Relaxed crystal structures

Sr2Ni2O5 (Pbam), relaxed in r2SCAN:
{"group": "Pbam", "cell": {"a": 5.455, "b": 10.635, "c": 3.763}, "sites": [["Sr", "4h", 0.2858, 0.369, 0.5], ["Ni", "4g", 0.2455, 0.1309, 0], ["O", "2a", 0, 0, 0], ["O", "4g", 0.0315, 0.2739, 0], ["O", "4h", 0.2867, 0.1068, 0.5]]}

Sr2CuIrO6 (I4/m), relaxed in r2SCAN:
{"group": "I4/m", "cell": {"a": 5.387, "c": 8.427}, "sites": [["Sr", "4d", 0, 0.5, 0.25], ["Cu", "2a", 0, 0, 0], ["Ir", "2b", 0, 0, 0.5], ["O", "8h", 0.3052, 0.1984, 0], ["O", "4e", 0, 0, 0.2694]]}

Sr2CuRuO6 (I4/m), relaxed in r2SCAN:
{"group": "I4/m", "cell": {"a": 5.426, "c": 8.081}, "sites": [["Sr", "4d", 0, 0.5, 0.25], ["Cu", "2a", 0, 0, 0], ["Ru", "2b", 0, 0, 0.5], ["O", "8h", 0.3009, 0.206, 0], ["O", "4e", 0, 0, 0.2575]]}

Sr2CuFeO6 (Fm-3m), relaxed in r2SCAN:
{"group": "Fm-3m", "cell": {"a": 7.648}, "sites": [["Sr", "8c", 0.25, 0.25, 0.25], ["Cu", "4a", 0, 0, 0], ["Fe", "4b", 0.5, 0.5, 0.5], ["O", "24e", 0.2574, 0, 0]]}

SrMnO4 (I41/amd), relaxed in r2SCAN:
{"group": "I4_1/amd", "origin": 2, "cell": {"a": 7.505, "c": 6.515}, "sites": [["Sr", "4a", 0, 0.75, 0.125], ["Mn", "4b", 0, 0.25, 0.375], ["O", "16h", 0, 0.0763, 0.223]]}

Sr3Cr2O8 (R-3m), relaxed in r2SCAN:
{"group": "R-3m", "cell": {"a": 5.558, "c": 20.175}, "sites": [["Sr", "3a", 0, 0, 0], ["Sr", "6c", 0, 0, 0.2032], ["Cr", "6c", 0, 0, 0.406], ["O", "6c", 0, 0, 0.323], ["O", "18h", 0.8342, 0.1658, 0.4349]]}
